Relaxed structures from a DFT study of these cases:
- solid Ni(C12H28NP2Te)2 (C12H28NP2Te has SMILES CC(C)P(N=P([Te-])(C(C)C)C(C)C)C(C)C); molecular crystal, 1 formula unit per primitive cell
- gaseous Ni(C12H28NP2Te)2 (C12H28NP2Te has SMILES CC(C)P(N=P([Te-])(C(C)C)C(C)C)C(C)C); 1 formula unit per primitive cell

They can include metastable forms, forms that only their symmetry keeps from distorting, and reference structures, such as a clean host or a free molecule. Many lattices were held, and may come from another functional.

The crystal (Ni(C12H28NP2Te)2), relaxed in rev-vdW-DF2 with the lattice free:
{"group": "P-1", "cell": {"a": 8.618, "b": 10.193, "c": 10.693, "alpha": 107.84, "beta": 110.52, "gamma": 96.58}, "sites": [["C", "2i", 0.0347, 0.4353, 0.8284], ["C", "2i", 0.0413, 0.5218, 0.735], ["C", "2i", 0.0861, 0.385, 0.2705], ["C", "2i", 0.0901, 0.0141, 0.8251], ["C", "2i", 0.1572, 0.9723, 0.7068], ["C", "2i", 0.1902, 0.0989, 0.6632], ["C", "2i", 0.3257, 0.822, 0.4798], ["C", "2i", 0.3554, 0.4138, 0.6364], ["C", "2i", 0.3883, 0.147, 0.3268], ["C", "2i", 0.3981, 0.5078, 0.7925], ["C", "2i", 0.4127, 0.4131, 0.1297], ["C", "2i", 0.4481, 0.9059, 0.6374], ["H", "2i", 0.0111, 0.4495, 0.6236], ["H", "2i", 0.0271, 0.9488, 0.2124], ["H", "2i", 0.0603, 0.8823, 0.612], ["H", "2i", 0.0604, 0.9255, 0.858], ["H", "2i", 0.0651, 0.3157, 0.161], ["H", "2i", 0.0742, 0.1393, 0.6356], ["H", "2i", 0.0751, 0.3174, 0.3313], ["H", "2i", 0.0841, 0.5061, 0.9424], ["H", "2i", 0.0986, 0.6208, 0.2038], ["H", "2i", 0.109, 0.3547, 0.8199], ["H", "2i", 0.1866, 0.1016, 0.9219], ["H", "2i", 0.2074, 0.8583, 0.4469], ["H", "2i", 0.2175, 0.4531, 0.3232], ["H", "2i", 0.2213, 0.3511, 0.5783], ["H", "2i", 0.2229, 0.0721, 0.5692], ["H", "2i", 0.289, 0.7086, 0.4623], ["H", "2i", 0.2954, 0.1863, 0.7528], ["H", "2i", 0.3006, 0.095, 0.2122], ["H", "2i", 0.3191, 0.1259, 0.3909], ["H", "2i", 0.3338, 0.4907, 0.1351], ["H", "2i", 0.3699, 0.4413, 0.8501], ["H", "2i", 0.3784, 0.3488, 0.016], ["H", "2i", 0.379, 0.4797, 0.5771], ["H", "2i", 0.3808, 0.3409, 0.1803], ["H", "2i", 0.3886, 0.8319, 0.408], ["H", "2i", 0.4205, 0.2629, 0.354], ["H", "2i", 0.4378, 0.3387, 0.635], ["H", "2i", 0.4821, 0.0201, 0.6557], ["N", "2i", 0.2615, 0.7189, 0.696], ["Ni", "1d", 0.5, 0, 0], ["P", "2i", 0.2587, 0.6328, 0.7973], ["P", "2i", 0.3448, 0.8927, 0.7618], ["Te", "2i", 0.355, 0.806, 0.0475]]}

A free molecule (24 C, 56 H, 2 N, 1 Ni, 4 P and 2 Te atoms), relaxed in rev-vdW-DF2:
89
pbc="F F F"
H 4.27 -2.195 -4.469
H 4.383 -1.97 -2.701
H 5.059 -0.747 -3.804
H 1.821 -2.515 -4.394
H 0.733 -1.287 -3.684
H 1.732 -2.309 -2.626
H 2.473 3.039 -3.893
H 3.345 1.876 -4.926
H 4.17 3.334 -4.339
H 4.928 3.543 -1.933
H 4.476 2.297 -0.735
H 3.229 3.374 -1.425
H -4.27 2.195 4.469
H -4.383 1.97 2.701
H -5.059 0.747 3.804
H -1.821 2.515 4.394
H -0.733 1.287 3.684
H -1.732 2.309 2.626
H -2.473 -3.039 3.893
H -3.345 -1.876 4.926
H -4.17 -3.334 4.339
H -4.928 -3.543 1.933
H -4.476 -2.297 0.735
H -3.229 -3.374 1.425
H 3.126 1.166 3.797
H 3.202 -0.553 3.351
H 1.63 0.276 3.419
H 1.11 2.179 1.786
H 2.676 2.964 2.143
H 2.218 2.574 0.461
H 2.471 -4.124 0.535
H 2.771 -3.078 -0.873
H 1.162 -3.087 -0.094
H 4.529 -3.091 1.586
H 4.635 -1.343 1.902
H 4.748 -1.943 0.233
H -3.126 -1.166 -3.797
H -3.202 0.553 -3.351
H -1.63 -0.276 -3.419
H -1.11 -2.179 -1.786
H -2.218 -2.574 -0.461
H -2.676 -2.964 -2.143
H -2.471 4.124 -0.535
H -2.771 3.078 0.873
H -1.162 3.087 0.094
H -4.529 3.091 -1.586
H -4.635 1.343 -1.902
H -4.748 1.943 -0.233
H 2.743 -0.17 -4.6
H 4.871 1.305 -3.005
H -2.743 0.17 4.6
H -4.871 -1.305 3.005
H 3.899 0.916 1.421
H 2.239 -2.145 2.009
H -3.899 -0.916 -1.421
H -2.239 2.145 -2.009
N 3.221 -0.173 -0.901
N -3.221 0.173 0.901
Te 0.47 1.365 -2.018
Te -0.47 -1.365 2.018
C 4.225 -1.45 -3.659
C 1.715 -1.772 -3.587
C 3.447 2.55 -4.064
C 4.151 2.815 -1.648
C -4.225 1.45 3.659
C -1.715 1.772 3.587
C -3.447 -2.55 4.064
C -4.151 -2.815 1.648
C 2.688 0.396 3.139
C 2.174 2.221 1.5
C 2.246 -3.139 0.093
C 4.248 -2.097 1.201
C -2.688 -0.396 -3.139
C -2.174 -2.221 -1.5
C -2.246 3.139 -0.093
C -4.248 2.097 -1.201
C 2.856 -0.754 -3.669
C 3.92 1.831 -2.796
C -2.856 0.754 3.669
C -3.92 -1.831 2.796
C 2.825 0.845 1.681
C 2.726 -2.022 1.024
C -2.825 -0.845 -1.681
C -2.726 2.022 -1.024
P 2.765 0.477 -2.28
P -2.765 -0.477 2.28
P 2.187 -0.353 0.379
P -2.187 0.353 -0.379
Ni 0 0 0

A free molecule (24 C, 56 H, 2 N, 1 Ni, 4 P and 2 Te atoms), relaxed in rev-vdW-DF2:
89
pbc="F F F"
H 4.304 -2.081 -4.481
H 4.366 -1.922 -2.704
H 5.089 -0.669 -3.739
H 0.756 -1.162 -3.759
H 1.711 -2.214 -2.69
H 1.851 -2.391 -4.457
H 2.477 3.175 -3.756
H 3.313 2.037 -4.845
H 4.17 3.464 -4.226
H 4.95 3.589 -1.816
H 4.512 2.298 -0.66
H 3.258 3.402 -1.291
H -4.304 2.081 4.481
H -4.366 1.922 2.704
H -5.089 0.669 3.739
H -1.851 2.391 4.457
H -0.756 1.162 3.759
H -1.711 2.214 2.69
H -2.477 -3.175 3.756
H -3.313 -2.037 4.845
H -4.17 -3.464 4.226
H -4.95 -3.589 1.816
H -4.512 -2.298 0.66
H -3.258 -3.402 1.291
H 3.108 1.056 3.845
H 3.186 -0.649 3.35
H 1.614 0.178 3.436
H 1.098 2.125 1.852
H 2.66 2.902 2.243
H 2.215 2.561 0.547
H 2.77 -3.041 -0.955
H 1.161 -3.081 -0.177
H 2.473 -4.134 0.417
H 4.523 -3.134 1.515
H 4.626 -1.395 1.882
H 4.747 -1.947 0.197
H -3.108 -1.056 -3.845
H -3.186 0.649 -3.35
H -1.614 -0.178 -3.436
H -1.098 -2.125 -1.852
H -2.215 -2.561 -0.547
H -2.66 -2.902 -2.243
H -1.161 3.081 0.177
H -2.473 4.134 -0.417
H -2.77 3.041 0.955
H -4.523 3.134 -1.515
H -4.626 1.395 -1.882
H -4.747 1.947 -0.197
H 2.8 -0.045 -4.588
H 4.875 1.394 -2.972
H -2.8 0.045 4.588
H -4.875 -1.394 2.972
H 3.89 0.877 1.467
H 2.23 -2.203 1.954
H -3.89 -0.877 -1.467
H -2.23 2.203 -1.954
N 3.226 -0.141 -0.888
N -3.226 0.141 0.888
Te 0.478 1.419 -1.978
Te -0.478 -1.419 1.978
C 4.243 -1.366 -3.645
C 1.729 -1.66 -3.641
C 3.441 2.681 -3.963
C 4.177 2.851 -1.548
C -4.243 1.366 3.645
C -1.729 1.66 3.641
C -3.441 -2.681 3.963
C -4.177 -2.851 1.548
C 2.673 0.306 3.164
C 2.164 2.177 1.575
C 2.246 -3.136 0.008
C 4.242 -2.128 1.158
C -2.673 -0.306 -3.164
C -2.164 -2.177 -1.575
C -2.246 3.136 -0.008
C -4.242 2.128 -1.158
C 2.883 -0.654 -3.67
C 3.929 1.913 -2.73
C -2.883 0.654 3.67
C -3.929 -1.913 2.73
C 2.816 0.797 1.72
C 2.722 -2.049 0.976
C -2.816 -0.797 -1.72
C -2.722 2.049 -0.976
P 2.777 0.542 -2.252
P -2.777 -0.542 2.252
P 2.185 -0.362 0.38
P -2.185 0.362 -0.38
Ni 0 0 0
